Relaxed surfaces of Ti3N4Al2 (P-3m1)

Miller indices refer to the conventional cell with roughly a = 3.0 Å, c = 11.9 Å. A slab's termination, or an adsorbate's site, needn't be the most stable one. Unless it was free, the lattice is the bulk crystal's, which may come from another functional.

A (01-13) slab (8 Al, 16 N and 12 Ti atoms), relaxed in r2SCAN:
36
Lattice="2.9637 0 0 -1.4819 14.1823 0 0 0 21.6734" pbc="T T F"
N 1.482 11.264 7.397
Al 0 6.926 7.528
N 1.482 8.217 7.534
N 0 0.112 7.582
Ti 0 9.893 7.608
Ti 0 12.73 7.698
Ti 1.482 1.502 7.824
N 0 3.118 7.759
Al 1.482 4.406 7.816
Al 1.482 8.243 9.528
Ti 1.482 11.209 9.584
N 0 9.594 9.663
N 0 12.686 9.68
N 1.482 1.512 9.772
N 1.482 4.594 9.848
Ti -1.482 14.181 9.804
Ti 0 2.985 9.951
Al 0 5.89 10.031
Al 0 9.686 11.642
Ti 0 12.591 11.723
N 1.482 10.981 11.825
Ti 1.482 1.395 11.869
N 1.482 14.064 11.902
N 0 2.89 11.994
N 0 5.982 12.01
Ti 1.482 4.366 12.089
Al 1.482 7.333 12.146
Ti 1.482 14.073 13.849
Al 1.482 11.17 13.858
N 0 12.458 13.915
Ti 0 2.846 13.976
N 1.482 1.282 14.092
Ti 0 5.683 14.066
N 1.482 7.359 14.139
Al 0 8.649 14.145
N 1.482 4.312 14.277

A (01-13) slab with Cl added as an adsorbate (16 Al, 1 Cl, 32 N and 24 Ti atoms), relaxed in r2SCAN with the first 36 atoms held:
73
Lattice="5.9275 0 0 -1.4819 14.1823 0 0 0 21.6734" pbc="T T F"
N 1.482 11.264 6.147
N 4.446 11.264 6.147
N 0 0.112 6.332
N 2.964 0.112 6.332
Al 0 6.926 6.278
Al 2.964 6.926 6.278
N 1.482 8.217 6.284
N 4.446 8.217 6.284
Ti 0 9.893 6.358
Ti 2.964 9.893 6.358
Ti 0 12.73 6.448
Ti 2.964 12.73 6.448
N 0 3.118 6.509
N 2.964 3.118 6.509
Ti 1.482 1.502 6.574
Ti 4.446 1.502 6.574
Al 1.482 4.406 6.566
Al 4.446 4.406 6.566
Al 1.482 8.243 8.278
Al 4.446 8.243 8.278
Ti 1.482 11.209 8.334
Ti 4.446 11.209 8.334
N 0 9.594 8.413
N 2.964 9.594 8.413
N 0 12.686 8.43
N 2.964 12.686 8.43
N 1.482 1.512 8.522
N 4.446 1.512 8.522
N 1.482 4.594 8.598
N 4.446 4.594 8.598
Ti -1.482 14.181 8.554
Ti 1.482 14.181 8.554
Ti 0 2.985 8.701
Ti 2.964 2.985 8.701
Al 0 5.89 8.781
Al 2.964 5.89 8.781
Al 0 9.677 10.422
Al 2.964 9.691 10.389
Ti -0.001 12.59 10.479
Ti 2.963 12.592 10.479
Ti 1.482 1.395 10.622
Ti 4.445 1.396 10.622
N 1.48 10.978 10.576
N 4.448 10.978 10.576
N 0 2.89 10.746
N 2.964 2.891 10.745
N 1.482 14.068 10.651
N 4.445 14.068 10.652
Ti 1.481 4.366 10.832
Ti 4.447 4.367 10.834
N 0 5.976 10.759
N 2.963 5.988 10.761
Al 1.466 7.339 10.908
Al 4.46 7.339 10.908
Al 1.477 11.171 12.598
Al 4.451 11.17 12.597
Ti 1.481 14.072 12.599
Ti 4.447 14.071 12.6
Ti 0 2.848 12.727
Ti 2.964 2.849 12.726
N 0 12.469 12.66
N 2.964 12.459 12.659
N 1.482 1.285 12.838
N 4.446 1.285 12.838
Ti 0 5.686 12.817
Ti 2.965 5.692 12.812
N 1.488 7.354 12.863
N 4.438 7.354 12.863
Al 2.963 8.633 12.892
N 1.483 4.313 13.016
N 4.446 4.312 13.018
Al -0.001 8.582 13.264
Cl 0 8.778 15.435

A (01-13) slab with Cl added as an adsorbate (16 Al, 1 Cl, 32 N and 24 Ti atoms), relaxed in r2SCAN with the first 36 atoms held:
73
Lattice="5.9275 0 0 -1.4819 14.1823 0 0 0 21.6734" pbc="T T F"
N 1.482 11.264 6.147
N 4.446 11.264 6.147
N 0 0.112 6.332
N 2.964 0.112 6.332
Al 0 6.926 6.278
Al 2.964 6.926 6.278
N 1.482 8.217 6.284
N 4.446 8.217 6.284
Ti 0 9.893 6.358
Ti 2.964 9.893 6.358
Ti 0 12.73 6.448
Ti 2.964 12.73 6.448
N 0 3.118 6.509
N 2.964 3.118 6.509
Ti 1.482 1.502 6.574
Ti 4.446 1.502 6.574
Al 1.482 4.406 6.566
Al 4.446 4.406 6.566
Al 1.482 8.243 8.278
Al 4.446 8.243 8.278
Ti 1.482 11.209 8.334
Ti 4.446 11.209 8.334
N 0 9.594 8.413
N 2.964 9.594 8.413
N 0 12.686 8.43
N 2.964 12.686 8.43
N 1.482 1.512 8.522
N 4.446 1.512 8.522
N 1.482 4.594 8.598
N 4.446 4.594 8.598
Ti -1.482 14.181 8.554
Ti 1.482 14.181 8.554
Ti 0 2.985 8.701
Ti 2.964 2.985 8.701
Al 0 5.89 8.781
Al 2.964 5.89 8.781
Al 0 9.685 10.392
Al 2.964 9.685 10.395
Ti 0 12.593 10.477
Ti 2.963 12.593 10.476
Ti 1.48 1.41 10.627
Ti 4.449 1.41 10.627
N 1.483 10.985 10.574
N 4.445 10.985 10.574
N 0 2.903 10.743
N 1.482 14.076 10.652
N 4.446 14.072 10.651
N 2.964 2.897 10.753
Ti 1.485 4.369 10.823
Ti 4.443 4.368 10.822
N 0 5.976 10.764
N 2.964 5.963 10.777
Al 1.505 7.308 10.898
Al 4.423 7.309 10.899
Al 1.481 11.172 12.608
Al 4.446 11.172 12.608
Ti 1.482 14.074 12.601
Ti 4.446 14.07 12.599
Ti 0 2.844 12.722
Ti 2.964 2.86 12.729
N 0 12.465 12.661
N 2.964 12.462 12.662
N 1.482 1.284 12.835
N 4.446 1.284 12.835
Ti 0.001 5.7 12.828
N 1.47 7.379 12.847
N 4.457 7.379 12.848
Al 0 8.648 12.889
Al 2.964 8.631 12.909
N 1.481 4.314 12.975
N 4.448 4.315 12.975
Ti 2.965 5.695 13.103
Cl 2.964 5.953 15.398

A (01-13) slab with OH added as an adsorbate (16 Al, 1 H, 32 N, 1 O and 24 Ti atoms), relaxed in r2SCAN with the first 36 atoms held:
74
Lattice="5.9275 0 0 -1.4819 14.1823 0 0 0 21.6734" pbc="T T F"
N 1.482 11.264 6.147
N 4.446 11.264 6.147
N 0 0.112 6.332
N 2.964 0.112 6.332
Al 0 6.926 6.278
Al 2.964 6.926 6.278
N 1.482 8.217 6.284
N 4.446 8.217 6.284
Ti 0 9.893 6.358
Ti 2.964 9.893 6.358
Ti 0 12.73 6.448
Ti 2.964 12.73 6.448
N 0 3.118 6.509
N 2.964 3.118 6.509
Ti 1.482 1.502 6.574
Ti 4.446 1.502 6.574
Al 1.482 4.406 6.566
Al 4.446 4.406 6.566
Al 1.482 8.243 8.278
Al 4.446 8.243 8.278
Ti 1.482 11.209 8.334
Ti 4.446 11.209 8.334
N 0 9.594 8.413
N 2.964 9.594 8.413
N 0 12.686 8.43
N 2.964 12.686 8.43
N 1.482 1.512 8.522
N 4.446 1.512 8.522
N 1.482 4.594 8.598
N 4.446 4.594 8.598
Ti -1.482 14.181 8.554
Ti 1.482 14.181 8.554
Ti 0 2.985 8.701
Ti 2.964 2.985 8.701
Al 0 5.89 8.781
Al 2.964 5.89 8.781
Al 0.001 9.689 10.389
Al 2.963 9.675 10.42
Ti -0.002 12.592 10.478
Ti 2.962 12.589 10.478
Ti 1.481 1.396 10.621
Ti 4.445 1.395 10.621
N 1.484 10.978 10.573
N 4.443 10.974 10.582
N 0 2.89 10.744
N 2.964 2.889 10.745
N 1.48 14.067 10.651
N 4.446 14.068 10.65
Ti 1.483 4.366 10.834
Ti 4.446 4.365 10.832
N 0 5.99 10.761
N 2.965 5.977 10.759
Al 1.501 7.338 10.913
Al 4.43 7.338 10.913
Al 1.483 11.171 12.59
Al 4.438 11.172 12.602
Ti 1.483 14.071 12.597
Ti 4.443 14.073 12.596
Ti 0 2.847 12.724
Ti 2.963 2.846 12.725
N -0.002 12.458 12.661
N 2.961 12.469 12.662
N 1.481 1.284 12.84
N 4.445 1.284 12.84
Ti 0.002 5.688 12.811
Ti 2.964 5.68 12.814
N 1.475 7.345 12.868
N 4.456 7.347 12.869
Al 0.005 8.628 12.888
N 1.482 4.308 13.02
N 4.447 4.309 13.019
Al 2.961 8.551 13.332
O 2.819 8.658 15.062
H 3.355 9.267 15.568

A (01-13) slab with OH added as an adsorbate (16 Al, 1 H, 32 N, 1 O and 24 Ti atoms), relaxed in r2SCAN with the first 36 atoms held:
74
Lattice="5.9275 0 0 -1.4819 14.1823 0 0 0 21.6734" pbc="T T F"
N 1.482 11.264 6.147
N 4.446 11.264 6.147
N 0 0.112 6.332
N 2.964 0.112 6.332
Al 0 6.926 6.278
Al 2.964 6.926 6.278
N 1.482 8.217 6.284
N 4.446 8.217 6.284
Ti 0 9.893 6.358
Ti 2.964 9.893 6.358
Ti 0 12.73 6.448
Ti 2.964 12.73 6.448
N 0 3.118 6.509
N 2.964 3.118 6.509
Ti 1.482 1.502 6.574
Ti 4.446 1.502 6.574
Al 1.482 4.406 6.566
Al 4.446 4.406 6.566
Al 1.482 8.243 8.278
Al 4.446 8.243 8.278
Ti 1.482 11.209 8.334
Ti 4.446 11.209 8.334
N 0 9.594 8.413
N 2.964 9.594 8.413
N 0 12.686 8.43
N 2.964 12.686 8.43
N 1.482 1.512 8.522
N 4.446 1.512 8.522
N 1.482 4.594 8.598
N 4.446 4.594 8.598
Ti -1.482 14.181 8.554
Ti 1.482 14.181 8.554
Ti 0 2.985 8.701
Ti 2.964 2.985 8.701
Al 0 5.89 8.781
Al 2.964 5.89 8.781
Al 0 9.683 10.393
Al 2.964 9.678 10.395
Ti -0.001 12.591 10.474
Ti 2.963 12.591 10.474
Ti 1.486 1.415 10.628
Ti 4.439 1.414 10.628
N 1.482 10.983 10.573
N 4.446 10.984 10.573
N 1.481 14.072 10.649
N 2.962 2.907 10.743
N 4.445 14.079 10.65
N -0.001 2.898 10.754
Ti 1.478 4.372 10.824
Ti 4.445 4.369 10.82
N 0 5.964 10.765
N 2.967 5.986 10.76
Al 1.453 7.303 10.906
Al 4.479 7.303 10.913
Al 1.482 11.17 12.605
Al 4.445 11.171 12.605
Ti 1.481 14.066 12.595
Ti 4.445 14.074 12.599
Ti 2.96 2.83 12.72
Ti -0.002 2.864 12.726
N -0.001 12.46 12.663
N 2.963 12.462 12.661
N 1.48 1.284 12.838
N 4.445 1.285 12.837
Ti 2.96 5.692 12.812
N 1.49 7.37 12.863
N 4.446 7.367 12.888
Al 0.007 8.648 12.886
Al 2.966 8.648 12.889
N 1.473 4.32 12.984
N 4.449 4.318 12.965
Ti -0.001 5.715 13.231
O 0.013 5.869 15.066
H -0.524 6.477 15.578

A (01-13) slab (16 Al, 32 N and 24 Ti atoms), relaxed in r2SCAN with the first 36 atoms held:
72
Lattice="5.9275 0 0 -1.4819 14.1823 0 0 0 21.6734" pbc="T T F"
N 1.482 11.264 6.147
N 4.446 11.264 6.147
N 0 0.112 6.332
N 2.964 0.112 6.332
Al 0 6.926 6.278
Al 2.964 6.926 6.278
N 1.482 8.217 6.284
N 4.446 8.217 6.284
Ti 0 9.893 6.358
Ti 2.964 9.893 6.358
Ti 0 12.73 6.448
Ti 2.964 12.73 6.448
N 0 3.118 6.509
N 2.964 3.118 6.509
Ti 1.482 1.502 6.574
Ti 4.446 1.502 6.574
Al 1.482 4.406 6.566
Al 4.446 4.406 6.566
Al 1.482 8.243 8.278
Al 4.446 8.243 8.278
Ti 1.482 11.209 8.334
Ti 4.446 11.209 8.334
N 0 9.594 8.413
N 2.964 9.594 8.413
N 0 12.686 8.43
N 2.964 12.686 8.43
N 1.482 1.512 8.522
N 4.446 1.512 8.522
N 1.482 4.594 8.598
N 4.446 4.594 8.598
Ti -1.482 14.181 8.554
Ti 1.482 14.181 8.554
Ti 0 2.985 8.701
Ti 2.964 2.985 8.701
Al 0 5.89 8.781
Al 2.964 5.89 8.781
Al 0 9.682 10.395
Al 2.964 9.682 10.396
Ti 0 12.589 10.476
Ti 2.963 12.589 10.476
Ti 1.482 1.393 10.62
Ti 4.446 1.394 10.62
N 1.482 10.981 10.577
N 4.445 10.981 10.577
N 0 2.89 10.746
N 2.964 2.89 10.746
N 1.482 14.065 10.652
N 4.446 14.065 10.652
Ti 1.482 4.371 10.839
Ti 4.445 4.372 10.839
N 0 5.986 10.758
N 2.964 5.986 10.759
Al 1.482 7.337 10.898
Al 4.445 7.338 10.898
Al 1.482 11.168 12.607
Al 4.445 11.168 12.607
Ti 1.482 14.07 12.598
Ti 4.446 14.069 12.598
Ti 0 2.845 12.726
Ti 2.964 2.846 12.726
N 0 12.455 12.666
N 2.964 12.455 12.666
N 1.482 1.282 12.842
N 4.446 1.281 12.841
Ti 0 5.684 12.814
Ti 2.964 5.684 12.815
N 1.482 7.355 12.893
N 4.445 7.355 12.893
Al 0 8.644 12.897
Al 2.963 8.645 12.896
N 1.482 4.309 13.028
N 4.446 4.309 13.029

A (01-13) slab (16 Al, 32 N and 24 Ti atoms), relaxed in HSE06+D4 with the first 36 atoms held:
72
Lattice="5.9275 0 0 -1.4819 14.1823 0 0 0 21.6734" pbc="T T F"
N 1.482 11.264 6.147
N 4.446 11.264 6.147
N 0 0.112 6.332
N 2.964 0.112 6.332
Al 0 6.926 6.278
Al 2.964 6.926 6.278
N 1.482 8.217 6.284
N 4.446 8.217 6.284
Ti 0 9.893 6.358
Ti 2.964 9.893 6.358
Ti 0 12.73 6.448
Ti 2.964 12.73 6.448
N 0 3.118 6.509
N 2.964 3.118 6.509
Ti 1.482 1.502 6.574
Ti 4.446 1.502 6.574
Al 1.482 4.406 6.566
Al 4.446 4.406 6.566
Al 1.482 8.243 8.278
Al 4.446 8.243 8.278
Ti 1.482 11.209 8.334
Ti 4.446 11.209 8.334
N 0 9.594 8.413
N 2.964 9.594 8.413
N 0 12.686 8.43
N 2.964 12.686 8.43
N 1.482 1.512 8.522
N 4.446 1.512 8.522
N 1.482 4.594 8.598
N 4.446 4.594 8.598
Ti -1.482 14.181 8.554
Ti 1.482 14.181 8.554
Ti 0 2.985 8.701
Ti 2.964 2.985 8.701
Al 0 5.89 8.781
Al 2.964 5.89 8.781
Al 0 9.714 10.368
Al 2.964 9.714 10.368
Ti 0 12.611 10.438
Ti 2.963 12.611 10.438
Ti 1.482 1.363 10.575
Ti 4.446 1.363 10.575
N 1.482 10.993 10.552
N 4.446 10.993 10.552
N 1.482 14.069 10.616
N 4.446 14.069 10.616
N 0 2.885 10.696
N 2.964 2.885 10.696
N 0 5.946 10.732
N 2.964 5.946 10.732
Ti 1.482 4.356 10.8
Ti 4.446 4.356 10.8
Al 1.482 7.314 10.85
Al 4.445 7.314 10.85
Ti 1.482 14.1 12.533
Ti 4.445 14.1 12.533
Ti 0 2.865 12.65
Ti 2.964 2.865 12.65
Al 1.482 11.205 12.562
Al 4.446 11.205 12.562
N 0 12.497 12.614
N 2.964 12.497 12.614
Ti 0 5.665 12.749
Ti 2.964 5.665 12.749
N 1.482 1.289 12.778
N 4.445 1.289 12.778
N 1.482 7.345 12.824
N 4.445 7.345 12.824
Al 0 8.635 12.825
Al 2.963 8.635 12.825
N 1.481 4.31 12.976
N 4.445 4.31 12.976

A (01-13) slab with Cl added as an adsorbate (16 Al, 1 Cl, 32 N and 24 Ti atoms), relaxed in HSE06+D4 with the first 36 atoms held:
73
Lattice="5.9275 0 0 -1.4819 14.1823 0 0 0 21.6734" pbc="T T F"
N 1.482 11.264 6.147
N 4.446 11.264 6.147
N 0 0.112 6.332
N 2.964 0.112 6.332
Al 0 6.926 6.278
Al 2.964 6.926 6.278
N 1.482 8.217 6.284
N 4.446 8.217 6.284
Ti 0 9.893 6.358
Ti 2.964 9.893 6.358
Ti 0 12.73 6.448
Ti 2.964 12.73 6.448
N 0 3.118 6.509
N 2.964 3.118 6.509
Ti 1.482 1.502 6.574
Ti 4.446 1.502 6.574
Al 1.482 4.406 6.566
Al 4.446 4.406 6.566
Al 1.482 8.243 8.278
Al 4.446 8.243 8.278
Ti 1.482 11.209 8.334
Ti 4.446 11.209 8.334
N 0 9.594 8.413
N 2.964 9.594 8.413
N 0 12.686 8.43
N 2.964 12.686 8.43
N 1.482 1.512 8.522
N 4.446 1.512 8.522
N 1.482 4.594 8.598
N 4.446 4.594 8.598
Ti -1.482 14.181 8.554
Ti 1.482 14.181 8.554
Ti 0 2.985 8.701
Ti 2.964 2.985 8.701
Al 0 5.89 8.781
Al 2.964 5.89 8.781
Al 0.001 9.707 10.403
Al 2.965 9.728 10.364
Ti 0.001 12.608 10.441
Ti 2.962 12.613 10.442
N 1.48 10.993 10.548
N 4.45 10.993 10.548
Ti 1.483 1.363 10.575
Ti 4.446 1.366 10.574
N 1.482 14.069 10.617
N 4.445 14.068 10.616
N 0.002 2.88 10.698
N 2.963 2.881 10.697
N 0 5.929 10.731
N 2.963 5.941 10.734
Ti 1.482 4.349 10.791
Ti 4.448 4.348 10.793
Al 1.465 7.311 10.856
Al 4.461 7.311 10.856
Ti 1.48 14.097 12.536
Ti 4.448 14.097 12.536
Al 1.476 11.198 12.555
Al 4.454 11.198 12.554
N 0.001 12.511 12.606
N 2.965 12.495 12.607
Ti 0 2.866 12.651
Ti 2.964 2.868 12.651
Ti 2.967 5.671 12.746
N 1.482 1.287 12.776
N 4.446 1.285 12.775
Ti 0 5.664 12.751
N 1.489 7.34 12.789
N 4.437 7.338 12.79
Al 2.963 8.625 12.823
N 1.483 4.312 12.962
N 4.445 4.309 12.965
Al 0 8.574 13.17
Cl -0.001 8.763 15.335

A (01-13) slab with OH added as an adsorbate (16 Al, 1 H, 32 N, 1 O and 24 Ti atoms), relaxed in HSE06+D4 with the first 36 atoms held:
74
Lattice="5.9275 0 0 -1.4819 14.1823 0 0 0 21.6734" pbc="T T F"
N 1.482 11.264 6.147
N 4.446 11.264 6.147
N 0 0.112 6.332
N 2.964 0.112 6.332
Al 0 6.926 6.278
Al 2.964 6.926 6.278
N 1.482 8.217 6.284
N 4.446 8.217 6.284
Ti 0 9.893 6.358
Ti 2.964 9.893 6.358
Ti 0 12.73 6.448
Ti 2.964 12.73 6.448
N 0 3.118 6.509
N 2.964 3.118 6.509
Ti 1.482 1.502 6.574
Ti 4.446 1.502 6.574
Al 1.482 4.406 6.566
Al 4.446 4.406 6.566
Al 1.482 8.243 8.278
Al 4.446 8.243 8.278
Ti 1.482 11.209 8.334
Ti 4.446 11.209 8.334
N 0 9.594 8.413
N 2.964 9.594 8.413
N 0 12.686 8.43
N 2.964 12.686 8.43
N 1.482 1.512 8.522
N 4.446 1.512 8.522
N 1.482 4.594 8.598
N 4.446 4.594 8.598
Ti -1.482 14.181 8.554
Ti 1.482 14.181 8.554
Ti 0 2.985 8.701
Ti 2.964 2.985 8.701
Al 0 5.89 8.781
Al 2.964 5.89 8.781
Al 0.002 9.729 10.366
Al 2.963 9.706 10.403
Ti -0.004 12.615 10.44
Ti 2.964 12.608 10.44
N 1.486 10.995 10.546
Ti 1.48 1.366 10.573
Ti 4.447 1.363 10.574
N 4.442 10.989 10.555
N 1.481 14.069 10.615
N 4.445 14.069 10.615
N -0.001 2.88 10.696
N 2.966 2.879 10.697
N 0.001 5.944 10.734
N 2.966 5.932 10.732
Ti 1.484 4.348 10.793
Ti 4.447 4.349 10.791
Al 1.502 7.31 10.862
Al 4.429 7.311 10.863
Al 1.484 11.202 12.549
Ti 1.483 14.097 12.533
Ti 4.443 14.099 12.534
Ti 0.001 2.866 12.649
Ti 2.964 2.862 12.649
Al 4.436 11.201 12.562
N -0.002 12.497 12.609
N 2.96 12.513 12.607
Ti 0.004 5.668 12.744
Ti 2.964 5.656 12.75
N 1.481 1.285 12.776
N 4.445 1.287 12.778
N 1.475 7.326 12.795
N 4.459 7.33 12.797
Al 0.008 8.618 12.819
N 1.482 4.304 12.966
N 4.447 4.306 12.964
Al 2.963 8.537 13.25
O 2.826 8.636 14.976
H 3.354 9.255 15.474
